Relaxed surfaces of Au3Zn3Ag2 (P4mm)

Miller indices refer to the conventional cell with roughly a = 3.0 Å, c = 13.5 Å. A slab's termination, or an adsorbate's site, needn't be the most stable one. Unless it was free, the lattice is the bulk crystal's, which may come from another functional.

A (104) slab (10 Ag, 15 Au and 15 Zn atoms), relaxed in PBEsol with the first 8 atoms held:
40
Lattice="3.0539 0 0 0 18.1527 0 0 0 23.6785" pbc="T T F"
Ag 0 3.056 11.718
Zn 1.527 0.851 11.776
Ag 1.527 5.447 11.828
Zn 1.527 14.533 11.838
Au 0 16.779 11.817
Zn 1.527 10.048 11.885
Au 0 12.292 11.863
Au 0 7.861 11.961
Zn 1.527 0.484 7.183
Zn 1.527 4.84 7.174
Au 0 2.672 7.27
Ag 0 7.061 7.259
Zn 1.527 14.239 7.284
Au 0 16.452 7.34
Ag 1.527 9.544 7.367
Au 0 12.05 7.43
Zn 1.527 2.88 9.475
Ag 0 5.087 9.472
Au 0 0.664 9.57
Ag 1.527 7.516 9.581
Zn 1.527 12.147 9.61
Au 0 14.384 9.628
Zn 1.527 16.597 9.555
Au 0 9.957 9.717
Ag 0 0.991 13.983
Zn 1.527 16.924 14.024
Ag 1.527 3.417 14.061
Au 0 10.26 14.108
Zn 1.527 12.488 14.116
Au 0 14.702 14.07
Au 0 5.862 14.193
Zn 1.527 8.035 14.176
Ag 0 17.078 16.204
Ag 1.527 1.44 16.316
Au 0 12.554 16.326
Au 0 3.854 16.418
Au 0 8.188 16.399
Zn 1.527 14.781 16.366
Zn 1.527 6 16.486
Zn 1.527 10.37 16.483

A (103) slab (10 Ag, 15 Au and 15 Zn atoms), relaxed in PBEsol with the first 15 atoms held:
40
Lattice="3.0539 0 0 0 16.2553 0 0 0 26.7902" pbc="T T F"
Au 0 13.727 11.106
Zn 1.527 11.507 11.439
Au 0 9.353 11.818
Ag 1.527 6.943 12.022
Ag 0 4.561 12.245
Zn 1.527 2.384 12.609
Au 0 0.188 12.959
Zn 1.527 14.222 13.292
Au 0 12.006 13.628
Zn 1.527 9.786 13.962
Au 0 7.631 14.34
Ag 1.527 5.222 14.545
Ag 0 2.839 14.768
Zn 1.527 0.663 15.132
Au 0 14.722 15.481
Ag 0 7.651 7.399
Zn 1.527 5.501 7.51
Au 0 3.426 7.916
Zn 1.527 1.28 8.124
Au 0 15.431 8.551
Zn 1.527 13.281 8.79
Au 0 11.183 9.252
Ag 1.527 8.772 9.472
Ag 0 6.259 9.793
Zn 1.527 4.053 10.055
Au 0 1.867 10.471
Zn 1.527 15.913 10.738
Zn 1.527 12.535 15.826
Au 0 10.323 16.121
Zn 1.527 8.126 16.503
Au 0 5.969 16.81
Ag 1.527 3.486 17
Ag 0 0.934 17.331
Zn 1.527 15.021 17.818
Au 0 12.865 18.021
Zn 1.527 10.758 18.469
Au 0 8.618 18.68
Zn 1.527 6.509 19.072
Au 0 4.409 19.259
Ag 1.527 2.058 19.387

A (110) slab (10 Ag, 15 Au and 15 Zn atoms), relaxed in PBEsol:
40
Lattice="4.3189 0 0 0 13.4275 0 0 0 23.0378" pbc="T T F"
Zn 2.159 1.67 7.095
Zn 2.159 4.823 7.053
Au 0 6.403 7.141
Zn 2.159 7.902 7.085
Au 0 3.232 7.187
Au 0 0.196 7.318
Ag 0 9.518 7.264
Ag 2.159 11.596 7.328
Zn 0 4.845 9.299
Ag 2.159 9.616 9.3
Ag 0 11.524 9.281
Au 2.159 0.044 9.394
Au 2.159 3.235 9.387
Au 2.159 6.441 9.417
Zn 0 8 9.385
Zn 0 1.635 9.466
Zn 2.159 1.572 11.519
Au 0 3.287 11.519
Zn 2.159 4.836 11.519
Au 0 6.437 11.519
Zn 2.159 8.123 11.519
Ag 0 9.708 11.519
Ag 2.159 11.484 11.519
Au 0 13.317 11.519
Au 2.159 0.044 13.644
Zn 0 1.635 13.572
Au 2.159 6.441 13.621
Au 2.159 3.235 13.651
Zn 0 4.845 13.739
Zn 0 8 13.653
Ag 2.159 9.616 13.737
Ag 0 11.524 13.757
Au 0 0.196 15.719
Ag 2.159 11.596 15.71
Ag 0 9.518 15.774
Zn 2.159 1.67 15.943
Au 0 3.232 15.85
Au 0 6.403 15.897
Zn 2.159 4.823 15.985
Zn 2.159 7.902 15.952

A (102) slab (8 Ag, 12 Au and 12 Zn atoms), relaxed in PBEsol with the first 12 atoms held:
32
Lattice="3.0539 0 0 0 14.7514 0 0 0 24.898" pbc="T T F"
Zn 1.527 5.473 10.71
Zn 1.527 12.997 10.778
Au 0 3.368 11.43
Au 0 10.938 11.519
Zn 1.527 1.236 12.138
Ag 1.527 8.599 12.133
Ag 0 6.29 12.76
Au 0 13.862 12.849
Zn 1.527 4.208 13.49
Zn 1.527 11.732 13.558
Au 0 2.104 14.21
Au 0 9.674 14.299
Au 0 1.613 7.443
Ag 0 8.634 7.436
Zn 1.527 6.549 7.904
Zn 1.527 14.29 7.853
Au 0 4.553 8.546
Au 0 12.325 8.666
Ag 1.527 9.998 9.318
Zn 1.527 2.539 9.354
Ag 0 7.579 10.032
Au 0 0.371 10.15
Ag 1.527 7.329 14.87
Zn 1.527 14.693 14.882
Ag 0 4.952 15.503
Au 0 12.422 15.747
Zn 1.527 3.073 16.546
Zn 1.527 10.398 16.484
Au 0 0.997 16.936
Au 0 8.403 17.06
Zn 1.527 13.719 17.443
Ag 1.527 6.098 17.492
